Relaxed structures from a DFT study of the aqueous equilibrium [WOF2(OH)(H2O)2] + HF ⇌ [WOF3(H2O)2] + H2O

They can include metastable forms and fragments. Learned potentials proposed many of the starting structures.

A dissolved species (3 F, 4 H, 3 O and 1 W atoms, doublet), relaxed in B3LYP-D4 in a continuum of water:
11
pbc="F F F"
W -0.174 0.152 0.973
F -0.893 -1.651 0.769
F 0.204 1.977 0.386
F -1.96 0.74 1.443
O 0.586 0.089 2.499
O -1.051 0.201 -1.191
O 1.542 -0.487 -0.121
H -1.126 -0.634 -1.683
H -0.689 0.851 -1.816
H 1.562 -1.368 -0.538
H 1.999 0.13 -0.721

A dissolved species (3 F, 2 H, 2 O and 1 W atoms, doublet), relaxed in B3LYP-D4 in a continuum of water:
8
pbc="F F F"
W -0.082 0.414 0.579
F 0.766 1.353 2.038
F 0.754 1.722 -0.572
F 0.444 -1.212 1.481
O -0.005 -0.791 -1.129
O -1.736 0.729 0.782
H -0.134 -1.757 -1.133
H -0.007 -0.458 -2.045

A dissolved species (3 F, 4 H, 3 O and 1 W atoms, doublet), relaxed in B3LYP-D4 in a continuum of water:
11
pbc="F F F"
W 0.734 -0.003 -0.446
F 1.262 0.949 -2.047
F 1.955 -1.432 -0.911
F -0.754 -0.888 -1.406
O 1.563 0.833 0.806
O -0.087 -1.335 1.094
O -0.886 1.463 -0.23
H -0.095 -0.975 1.998
H -0.987 -1.664 0.919
H -0.923 1.925 0.626
H -1.784 1.127 -0.403

A dissolved species (3 F, 4 H, 3 O and 1 W atoms, doublet), relaxed in B3LYP-D4 in a continuum of water:
11
pbc="F F F"
W 0.653 -0.321 -0.447
F -1.077 -1.186 -0.871
F 1.552 -2.033 -0.367
F 1.105 -0.199 -2.326
O 1.769 0.752 0.3
O -0.666 1.405 -0.762
O -0.141 -0.76 1.551
H -0.51 2.17 -0.18
H -1.621 1.216 -0.723
H -1.094 -0.957 1.592
H 0.031 -0.087 2.234

A dissolved species with 12 outer waters (3 F, 28 H, 15 O and 1 W atoms, doublet), relaxed in B3LYP-D4 in a continuum of water:
47
pbc="F F F"
W -0.398 0.936 1.968
F -0.875 -0.995 1.986
F -0.075 2.736 1.3
F -2.323 1.295 1.828
O -0.126 1.14 3.647
O -0.537 0.517 -0.186
O 1.641 0.513 1.536
H -0.777 -0.35 -0.613
H -0.193 1.145 -0.886
H 1.785 -0.439 1.28
H 2.053 1.085 0.793
O -1.9 -3.294 0.77
H -1.152 -3.905 0.962
H -1.743 -2.537 1.365
O 2.856 -2.467 3.46
H 3.028 -1.522 3.667
H 2.427 -2.44 2.585
O 1.497 -2.12 0.928
H 1.642 -2.258 -0.021
H 0.535 -1.991 1.03
O -2.818 0.279 -2.65
H -2.396 -0.492 -2.215
H -2.122 0.619 -3.252
O 0.362 -4.824 1.398
H 0.996 -4.089 1.301
H 0.638 -5.477 0.736
O -3.313 2.191 -0.703
H -3.128 1.481 -1.367
H -2.988 1.838 0.147
O 3.225 0.313 3.906
H 4.134 0.581 3.706
H 2.713 0.547 3.105
O 2.604 1.973 -0.358
H 1.882 2.088 -1.023
H 3.335 1.549 -0.834
O -1.499 4.109 -1.401
H -2.207 3.459 -1.149
H -1.853 4.586 -2.167
O -1.309 -1.746 -1.373
H -0.642 -2.178 -1.929
H -1.534 -2.399 -0.657
O 0.392 2.243 -1.958
H -0.237 2.996 -1.805
H 0.145 1.875 -2.837
O -0.666 1.173 -4.289
H -0.218 0.439 -4.741
H -0.858 1.817 -4.989

A dissolved species with 12 outer waters (3 F, 28 H, 15 O and 1 W atoms, doublet), relaxed in B3LYP-D4 in a continuum of water:
47
pbc="F F F"
W -0.302 -0.081 1.945
F -0.871 -1.86 1.321
F -0.288 1.866 2.213
F -1.87 -0.104 3.093
O 0.97 -0.566 3.006
O -1.726 0.507 0.324
O 0.979 0.136 0.316
H -1.9 -0.215 -0.368
H -1.4 1.276 -0.225
H 0.952 -0.458 -0.494
H 1.79 0.735 0.324
O -3.417 2.741 -2.086
H -3.659 3.569 -2.527
H -2.476 2.843 -1.808
O 0.928 3.631 0.476
H 1.763 3.126 0.379
H 0.483 3.165 1.211
O 0.756 -1.538 -1.686
H 0.961 -2.355 -1.16
H 1.382 -1.52 -2.426
O -2.042 -1.238 -1.592
H -1.096 -1.374 -1.814
H -2.428 -0.701 -2.326
O -0.822 2.495 -1.255
H -0.156 2.986 -0.704
H -0.311 2.071 -1.962
O 3.017 1.741 0.529
H 3.807 1.567 -0.005
H 3.264 1.55 1.473
O -3.283 0.349 -3.464
H -2.79 0.495 -4.285
H -3.353 1.241 -3.045
O 1.072 -3.466 0.19
H 0.291 -3.069 0.625
H 1.83 -3.108 0.716
O 3.307 1.128 3.142
H 4.08 0.596 3.387
H 2.547 0.517 3.216
O -4.382 1.633 0.344
H -4.198 2.096 -0.5
H -3.536 1.18 0.525
O 2.996 -2.263 1.773
H 2.383 -1.679 2.26
H 3.529 -1.657 1.236
O 0.985 -6.234 0.211
H 1.212 -6.507 -0.691
H 1.02 -5.249 0.189
